Relaxed structures from a DFT study of C on Al's site next to a vacancy of O in Al2O3 (R-3c)

They can include metastable forms, forms that only their symmetry keeps from distorting, and reference structures, such as a clean host or a free molecule. Many lattices were held, and may come from another functional. Learned potentials proposed many of the starting structures, and made any amorphous part.

A supercell with the defect (75 Al, 1 C and 113 O atoms, charge +3), relaxed in r2SCAN:
189
Lattice="4.7596 10.9917 -4.3321 7.1393 -9.6178 -4.3321 -11.8989 -1.374 -4.3321" pbc="T T T"
Al 0.007 -0.023 -11.084
Al -0.013 -2.697 -10.558
Al 2.394 1.368 -10.59
Al -2.386 1.345 -10.548
O -3.121 -5.282 -9.766
O 1.656 -2.864 -9.754
O 4.043 -1.257 -9.761
O -0.6 -1.227 -9.801
O 1.519 0.016 -9.751
O 6.253 0.007 -9.782
O -3.406 0.098 -9.806
O 4.055 1.273 -9.757
O -3.098 5.381 -9.755
O -1.043 -4.05 -9.713
O -0.736 1.252 -9.725
O -3.115 2.873 -9.75
O 1.651 2.851 -9.743
O -0.922 4.097 -9.737
Al 7.129 -1.373 -8.956
Al -4.783 -5.487 -8.918
Al 0.011 -5.498 -8.901
Al 2.39 -1.375 -8.924
Al -0.006 2.711 -8.898
Al -4.761 2.758 -8.922
Al 4.758 2.763 -8.899
Al -2.387 6.848 -8.908
Al 0.015 -0.066 -8.537
Al -4.714 0.055 -8.536
Al -4.752 -8.243 -8.41
Al -2.345 -4.262 -8.373
Al 2.36 -4.11 -8.435
Al 4.731 0.028 -8.445
Al -2.386 4.099 -8.42
Al 2.367 4.095 -8.411
Al -4.74 8.246 -8.423
Al 9.508 0.015 -8.283
O -1.745 -2.518 -7.679
O -3.687 -1.408 -7.662
C -2.391 -1.388 -7.679
O -3.832 -9.62 -7.584
O -1.64 -8.355 -7.578
O -6.397 -8.348 -7.584
O -4.011 -6.727 -7.594
O 0.728 -6.74 -7.581
O -6.19 -5.48 -7.581
O 3.292 -5.48 -7.587
O -3.979 -4.153 -7.638
O 0.676 -4.195 -7.595
O 5.488 -4.233 -7.577
O -6.358 -2.634 -7.568
O 3.083 -2.636 -7.582
O 0.9 -1.369 -7.561
O 5.619 -1.393 -7.641
O -1.752 -0.275 -7.605
O -6.347 -0.121 -7.589
O 3.105 -0.115 -7.581
O 0.69 1.435 -7.58
O -4.029 1.468 -7.564
O 5.496 1.483 -7.587
O 10.245 1.506 -7.58
O -6.216 2.746 -7.584
O -1.485 2.701 -7.564
O 3.291 2.74 -7.578
O 8.054 2.783 -7.63
O -4.043 4.012 -7.579
O 0.721 3.985 -7.571
O 5.475 4.023 -7.592
O -6.449 5.604 -7.57
O -1.65 5.594 -7.58
O 3.104 5.634 -7.584
O -3.831 6.867 -7.586
O -6.398 8.123 -7.629
O -1.638 8.123 -7.579
O -4.009 9.734 -7.592
O -1.446 -5.521 -7.549
O 7.877 -2.601 -7.518
O 10.392 -1.381 -7.523
O 7.839 -0.139 -7.535
O 0.934 6.844 -7.548
Al 9.579 -2.86 -6.867
Al -7.119 1.358 -6.759
Al 2.359 1.363 -6.75
Al 7.16 1.443 -6.752
Al -7.143 -6.884 -6.739
Al -2.381 -6.903 -6.711
Al 2.376 -6.84 -6.734
Al -4.733 -2.776 -6.68
Al 4.704 -2.781 -6.748
Al 0.03 -2.704 -6.679
Al -2.433 1.365 -6.681
Al -4.774 5.51 -6.748
Al -0.018 5.459 -6.727
Al 4.766 5.497 -6.744
Al -2.375 9.612 -6.749
Al 6.908 -1.328 -6.393
Al 4.762 -5.498 -6.253
Al -7.113 -1.377 -6.259
Al 2.399 -1.359 -6.264
Al -9.516 2.709 -6.264
Al -0.023 2.72 -6.262
Al -4.778 2.771 -6.27
Al 4.738 2.75 -6.262
Al -2.386 6.86 -6.256
Al 7.154 6.872 -6.256
Al 2.36 -9.553 -6.225
Al -4.777 -5.546 -6.242
Al 0.007 -5.492 -6.243
Al 2.35 6.822 -6.228
O 4.003 -9.738 -5.378
O 6.398 -8.153 -5.442
O 1.631 -8.097 -5.419
O -0.932 -6.856 -5.401
O 3.836 -6.857 -5.428
O -3.124 -5.621 -5.422
O 1.651 -5.577 -5.42
O 6.418 -5.605 -5.416
O -5.463 -4.032 -5.412
O -0.749 -3.979 -5.444
O 4.049 -4.003 -5.415
O -8.032 -2.751 -5.416
O -3.284 -2.783 -5.368
O 1.468 -2.734 -5.401
O 6.235 -2.717 -5.429
O -10.21 -1.479 -5.414
O -5.442 -1.492 -5.429
O -0.71 -1.469 -5.362
O 4.049 -1.481 -5.417
O -7.843 0.118 -5.419
O -3.147 0.114 -5.363
O 1.671 0.106 -5.406
O 6.417 0.088 -5.401
O -0.955 1.335 -5.425
O -10.44 1.373 -5.408
O -5.697 1.403 -5.413
O 3.837 1.373 -5.413
O -3.133 2.636 -5.397
O 1.631 2.614 -5.412
O -7.887 2.662 -5.409
O 6.355 2.676 -5.421
O -5.514 4.25 -5.419
O -0.737 4.216 -5.407
O 4.014 4.246 -5.433
O -3.308 5.498 -5.416
O 1.449 5.479 -5.379
O 6.208 5.51 -5.418
O -0.721 6.745 -5.405
O 4.011 6.789 -5.43
O 1.661 8.33 -5.384
O 6.428 8.354 -5.424
O 3.844 9.628 -5.38
Al -2.382 -1.373 -4.674
Al -2.376 -4.198 -4.574
Al 2.406 -4.117 -4.569
Al -9.499 -0.001 -4.564
Al -4.825 0.04 -4.581
Al 0.06 0.036 -4.573
Al 4.771 0.016 -4.56
Al -2.394 4.14 -4.577
Al 2.379 4.084 -4.586
Al 4.793 8.243 -4.565
Al 4.756 -8.219 -4.549
Al 2.372 -6.848 -4.095
Al -4.781 -2.817 -4.066
Al 0.073 -2.737 -4.061
Al 4.771 -2.725 -4.08
Al -7.146 1.391 -4.093
Al -2.42 1.433 -4.065
Al 2.4 1.362 -4.093
Al -0.009 5.48 -4.078
Al 4.783 5.48 -4.114
O 3.11 -5.369 -3.255
O 3.121 -2.851 -3.255
O -1.678 -2.728 -3.337
O -3.889 -1.315 -3.341
O -1.566 -0.098 -3.339
O -6.187 -0.014 -3.259
O 3.137 5.329 -3.272
O 0.92 -4.117 -3.248
O 0.739 -1.242 -3.217
O 3.332 0 -3.245
O 0.705 1.249 -3.25
O -4.048 1.261 -3.221
O 3.113 2.84 -3.248
O -1.652 2.862 -3.245
O 0.931 4.124 -3.226
Al 2.415 -1.373 -2.396
Al -0.007 2.744 -2.396
Al -2.378 -1.373 -2.172
Al 0.059 -0.008 -1.881
